Relaxed structures from a DFT study of Si(nPr)Cl3 adsorbed on Si(100)-(2×1), with one Cl on each dimer atom

They can include metastable forms and reference structures, such as a clean host or a free molecule. Learned potentials proposed many of the starting structures, and made any amorphous part.

A slab (C3Cl11H23Si57), relaxed in r2SCAN+rVV10 with the first 32 atoms held:
94
Lattice="10.8715 0 0 0 10.8715 0 0 0 32" pbc="T T F"
H 0.805 0.805 5.004
H 6.24 0.804 5
H 1.913 1.913 5.004
H 7.35 1.914 5
H 3.523 3.523 5.004
H 8.958 3.522 5
H 4.63 4.63 5.004
H 10.068 4.632 5
H 0.804 6.24 5
H 6.241 6.241 5.004
H 7.348 7.348 5.004
H 1.914 7.35 5
H 3.522 8.958 5
H 8.959 8.959 5.004
H 4.632 10.068 5
H 10.066 10.066 5.004
Si 0 0 5.927
Si 5.436 0 5.927
Si 2.718 2.718 5.927
Si 8.154 2.718 5.927
Si 0 5.436 5.927
Si 5.436 5.436 5.927
Si 2.718 8.154 5.927
Si 8.154 8.154 5.927
Si 4.077 1.359 7.286
Si 9.513 1.359 7.286
Si 1.359 4.077 7.286
Si 6.795 4.077 7.286
Si 4.077 6.795 7.286
Si 9.513 6.795 7.286
Si 1.359 9.513 7.286
Si 6.795 9.513 7.286
Si 8.132 0.022 8.644
Si 5.458 2.696 8.642
Si 10.85 2.74 8.643
Si 8.176 5.415 8.642
Si 2.697 5.457 8.644
Si 0.022 8.132 8.643
Si 5.414 8.176 8.643
Si 2.74 10.85 8.642
Si 1.36 1.359 9.921
Si 4.078 4.077 9.923
Si 6.796 6.795 9.921
Si 9.512 9.512 9.923
Si 6.794 1.359 10.078
Si 9.512 4.078 10.076
Si 1.359 6.796 10.077
Si 4.076 9.514 10.076
Si 0.001 0 11.243
Si 2.719 2.716 11.244
Si 5.44 5.435 11.244
Si 8.152 8.154 11.245
Si 5.434 0 11.475
Si 8.153 2.72 11.472
Si -0.001 5.438 11.472
Si 2.718 8.156 11.474
Si 9.578 1.295 12.719
Si 4.01 1.423 12.729
Si 1.423 4.012 12.719
Si 6.732 4.143 12.729
Si 4.146 6.732 12.72
Si 9.445 6.861 12.726
Si 6.858 9.447 12.726
Si 1.295 9.582 12.728
Si 2.21 0.509 13.945
Si 0.498 2.22 13.935
Si 4.934 3.221 13.938
Si 3.226 4.931 13.922
Si 7.653 5.94 13.946
Si 5.939 7.649 13.941
Si 10.362 8.664 13.932
Si 8.653 10.375 13.935
Cl 2.694 0.019 15.885
Cl 8.16 0.001 15.87
Cl 5.414 2.739 15.88
Cl 10.857 2.729 15.858
Cl 2.744 5.425 15.864
Cl 8.16 5.445 15.878
Cl 5.428 8.145 15.874
Cl 10.848 8.179 15.876
H 2.572 8.086 17.442
H 0.855 6.172 17.802
C 2.644 8.158 18.529
H 3.179 6.094 18.828
H 3.631 8.555 18.773
Cl 2.055 3.206 18.892
C 1.024 6.241 18.883
H 1.898 8.884 18.864
Cl 9.696 3.932 19.034
C 2.42 6.799 19.181
H 0.248 6.912 19.271
Si 0.692 4.565 19.578
H 2.555 6.879 20.264
Cl 0.79 4.584 21.616

A slab (C3Cl11H23Si57), relaxed in r2SCAN+rVV10 with the first 32 atoms held:
94
Lattice="10.8715 0 0 0 10.8715 0 0 0 32" pbc="T T F"
H 0.805 0.805 5.004
H 6.24 0.804 5
H 1.913 1.913 5.004
H 7.35 1.914 5
H 3.523 3.523 5.004
H 8.958 3.522 5
H 4.63 4.63 5.004
H 10.068 4.632 5
H 0.804 6.24 5
H 6.241 6.241 5.004
H 7.348 7.348 5.004
H 1.914 7.35 5
H 3.522 8.958 5
H 8.959 8.959 5.004
H 4.632 10.068 5
H 10.066 10.066 5.004
Si 0 0 5.927
Si 5.436 0 5.927
Si 2.718 2.718 5.927
Si 8.154 2.718 5.927
Si 0 5.436 5.927
Si 5.436 5.436 5.927
Si 2.718 8.154 5.927
Si 8.154 8.154 5.927
Si 4.077 1.359 7.286
Si 9.513 1.359 7.286
Si 1.359 4.077 7.286
Si 6.795 4.077 7.286
Si 4.077 6.795 7.286
Si 9.513 6.795 7.286
Si 1.359 9.513 7.286
Si 6.795 9.513 7.286
Si 8.133 0.022 8.644
Si 5.458 2.696 8.642
Si 10.85 2.74 8.644
Si 8.176 5.414 8.642
Si 2.696 5.458 8.643
Si 0.021 8.133 8.643
Si 5.414 8.177 8.643
Si 2.74 10.85 8.642
Si 1.359 1.357 9.922
Si 4.078 4.076 9.92
Si 6.798 6.797 9.921
Si 9.514 9.514 9.926
Si 6.795 1.36 10.078
Si 9.511 4.077 10.077
Si 1.357 6.797 10.076
Si 4.077 9.516 10.077
Si 0.001 0.001 11.25
Si 2.72 2.715 11.242
Si 5.439 5.436 11.238
Si 8.156 8.154 11.247
Si 5.436 0.003 11.476
Si 8.154 2.719 11.477
Si 10.868 5.439 11.473
Si 2.715 8.159 11.471
Si 9.578 1.295 12.731
Si 4.011 1.426 12.73
Si 1.421 4.009 12.714
Si 6.729 4.146 12.726
Si 4.144 6.733 12.71
Si 9.448 6.862 12.732
Si 6.861 9.449 12.725
Si 1.294 9.58 12.732
Si 2.216 0.506 13.948
Si 0.505 2.218 13.941
Si 4.928 3.231 13.935
Si 3.215 4.939 13.915
Si 7.645 5.944 13.942
Si 5.934 7.653 13.932
Si 10.369 8.659 13.947
Si 8.656 10.369 13.943
Cl 2.684 5.472 15.833
Cl 2.71 0.018 15.886
Cl 0.019 2.728 15.876
Cl 5.423 2.751 15.879
Cl 8.123 5.459 15.885
Cl 5.423 8.143 15.862
Cl 10.869 8.169 15.883
Cl 8.152 10.865 15.876
H 2.984 2.937 17.675
H 4.456 5.035 18.077
Cl 2.867 7.982 18.516
C 2.731 2.976 18.736
H 1.982 4.993 18.684
H 1.754 2.507 18.864
C 4.1 5.077 19.113
C 2.724 4.413 19.242
H 3.466 2.373 19.276
Cl 6.034 7.609 19.412
Si 4.152 6.846 19.635
H 4.843 4.542 19.716
H 2.407 4.438 20.288
Cl 3.608 7.044 21.593

A slab (C3Cl11H23Si57), relaxed in r2SCAN+rVV10 with the first 32 atoms held:
94
Lattice="10.8715 0 0 0 10.8715 0 0 0 32" pbc="T T F"
H 0.805 0.805 5.004
H 6.24 0.804 5
H 1.913 1.913 5.004
H 7.35 1.914 5
H 3.523 3.523 5.004
H 8.958 3.522 5
H 4.63 4.63 5.004
H 10.068 4.632 5
H 0.804 6.24 5
H 6.241 6.241 5.004
H 7.348 7.348 5.004
H 1.914 7.35 5
H 3.522 8.958 5
H 8.959 8.959 5.004
H 4.632 10.068 5
H 10.066 10.066 5.004
Si 0 0 5.927
Si 5.436 0 5.927
Si 2.718 2.718 5.927
Si 8.154 2.718 5.927
Si 0 5.436 5.927
Si 5.436 5.436 5.927
Si 2.718 8.154 5.927
Si 8.154 8.154 5.927
Si 4.077 1.359 7.286
Si 9.513 1.359 7.286
Si 1.359 4.077 7.286
Si 6.795 4.077 7.286
Si 4.077 6.795 7.286
Si 9.513 6.795 7.286
Si 1.359 9.513 7.286
Si 6.795 9.513 7.286
Si 8.133 0.022 8.643
Si 5.458 2.696 8.642
Si 10.851 2.739 8.644
Si 8.177 5.413 8.642
Si 2.696 5.458 8.643
Si 0.022 8.132 8.642
Si 5.414 8.176 8.643
Si 2.739 10.851 8.642
Si 1.36 1.359 9.925
Si 4.076 4.074 9.921
Si 6.796 6.793 9.92
Si 9.516 9.514 9.921
Si 6.795 1.361 10.077
Si 9.513 4.078 10.078
Si 1.358 6.795 10.077
Si 4.075 9.514 10.076
Si 0.002 -0.001 11.247
Si 2.719 2.718 11.248
Si 5.437 5.432 11.241
Si 8.157 8.153 11.238
Si 5.433 0.003 11.471
Si 8.154 2.719 11.475
Si 0 5.436 11.476
Si 2.715 8.155 11.473
Si 9.579 1.295 12.724
Si 4.012 1.425 12.73
Si 1.424 4.011 12.729
Si 6.728 4.142 12.728
Si 4.139 6.726 12.714
Si 9.448 6.863 12.725
Si 6.862 9.45 12.71
Si 1.294 9.578 12.732
Si 2.216 0.503 13.946
Si 0.503 2.213 13.943
Si 4.933 3.222 13.946
Si 3.222 4.934 13.938
Si 7.646 5.946 13.933
Si 5.934 7.655 13.916
Si 10.362 8.662 13.942
Si 8.651 10.371 13.931
Cl 5.406 8.182 15.836
Cl 2.718 0.012 15.881
Cl 0.001 2.709 15.876
Cl 5.426 2.729 15.884
Cl 2.728 5.446 15.871
Cl 8.143 5.46 15.875
Cl 10.835 8.179 15.887
Cl 8.138 10.861 15.86
H 5.628 5.53 17.62
H 7.18 7.554 18.029
Cl 5.726 10.558 18.6
C 5.389 5.556 18.685
H 4.725 7.604 18.693
H 4.394 5.127 18.814
C 6.853 7.587 19.074
H 6.103 4.91 19.202
C 5.452 6.981 19.222
Cl 8.908 10.018 19.347
H 7.585 7.003 19.645
Si 7.005 9.337 19.636
H 5.16 6.996 20.275
Cl 6.555 9.508 21.62

A slab (C3Cl11H23Si57), relaxed in r2SCAN+rVV10 with the first 32 atoms held:
94
Lattice="10.8715 0 0 0 10.8715 0 0 0 32" pbc="T T F"
H 0.805 0.805 5.004
H 6.24 0.804 5
H 1.913 1.913 5.004
H 7.35 1.914 5
H 3.523 3.523 5.004
H 8.958 3.522 5
H 4.63 4.63 5.004
H 10.068 4.632 5
H 0.804 6.24 5
H 6.241 6.241 5.004
H 7.348 7.348 5.004
H 1.914 7.35 5
H 3.522 8.958 5
H 8.959 8.959 5.004
H 4.632 10.068 5
H 10.066 10.066 5.004
Si 0 0 5.927
Si 5.436 0 5.927
Si 2.718 2.718 5.927
Si 8.154 2.718 5.927
Si 0 5.436 5.927
Si 5.436 5.436 5.927
Si 2.718 8.154 5.927
Si 8.154 8.154 5.927
Si 4.077 1.359 7.286
Si 9.513 1.359 7.286
Si 1.359 4.077 7.286
Si 6.795 4.077 7.286
Si 4.077 6.795 7.286
Si 9.513 6.795 7.286
Si 1.359 9.513 7.286
Si 6.795 9.513 7.286
Si 8.132 0.022 8.643
Si 5.458 2.696 8.642
Si 10.851 2.739 8.644
Si 8.176 5.414 8.642
Si 2.696 5.458 8.643
Si 0.022 8.132 8.642
Si 5.414 8.176 8.643
Si 2.739 10.85 8.643
Si 1.359 1.358 9.925
Si 4.076 4.075 9.921
Si 6.795 6.795 9.922
Si 9.515 9.514 9.921
Si 6.795 1.36 10.077
Si 9.512 4.077 10.078
Si 1.358 6.795 10.077
Si 4.076 9.514 10.077
Si -0.001 -0.001 11.248
Si 2.72 2.716 11.247
Si 5.435 5.435 11.241
Si 8.158 8.153 11.241
Si 5.435 0.003 11.473
Si 8.154 2.718 11.475
Si -0.001 5.436 11.474
Si 2.715 8.156 11.473
Si 9.577 1.293 12.729
Si 4.013 1.424 12.732
Si 1.422 4.009 12.723
Si 6.727 4.143 12.723
Si 4.14 6.73 12.719
Si 9.448 6.862 12.726
Si 6.865 9.45 12.715
Si 1.292 9.578 12.73
Si 2.214 0.503 13.943
Si 0.502 2.215 13.942
Si 4.933 3.225 13.943
Si 3.22 4.931 13.929
Si 7.648 5.941 13.934
Si 5.941 7.655 13.919
Si 10.367 8.656 13.946
Si 8.655 10.367 13.943
Cl 5.441 8.189 15.845
Cl 2.707 0.002 15.879
Cl 0.002 2.716 15.875
Cl 5.423 2.759 15.887
Cl 2.714 5.426 15.865
Cl 8.126 5.444 15.87
Cl 10.857 8.159 15.883
Cl 8.151 10.857 15.877
H 2.835 7.948 17.459
H 4.795 6.287 17.879
C 2.779 8.069 18.542
H 2.36 9.057 18.746
H 4.835 8.666 18.776
H 2.079 7.323 18.926
Cl 7.753 7.617 18.852
C 4.741 6.513 18.95
Cl 7.113 4.384 19.206
C 4.154 7.91 19.181
H 4.096 5.746 19.394
Si 6.436 6.265 19.637
H 4.088 8.104 20.255
Cl 6.439 6.493 21.666
